Relaxed crystal structures

NiPtS2 (Pmna), relaxed in r2SCAN:
{"group": "Pmna", "cell": {"a": 5.973, "b": 4.8, "c": 4.798}, "sites": [["Pt", "2a", 0, 0, 0], ["Ni", "2c", 0.5, 0.5, 0], ["S", "4g", 0.25, 0.2712, 0.25]]}

NiPtS2 (I4122), relaxed in r2SCAN:
{"group": "I4_122", "cell": {"a": 4.803, "c": 11.976}, "sites": [["Pt", "4a", 0, 0, 0], ["Ni", "4b", 0, 0, 0.5], ["S", "8f", 0.2675, 0.25, 0.125]]}

NiPtS2 (P42/m), relaxed in r2SCAN:
{"group": "P4_2/m", "cell": {"a": 6.217, "c": 6.587}, "sites": [["Pt", "4j", 0.469, 0.2519, 0], ["Ni", "2e", 0, 0, 0.25], ["Ni", "2c", 0, 0.5, 0], ["S", "8k", 0.1805, 0.3063, 0.2219]]}

NiPtS2 (P42/m), relaxed in r2SCAN:
{"group": "P4_2/m", "cell": {"a": 6.35, "c": 6.331}, "sites": [["Ni", "4j", 0.47, 0.2649, 0], ["Pt", "2e", 0, 0, 0.25], ["Pt", "2c", 0, 0.5, 0], ["S", "8k", 0.2048, 0.3107, 0.2331]]}
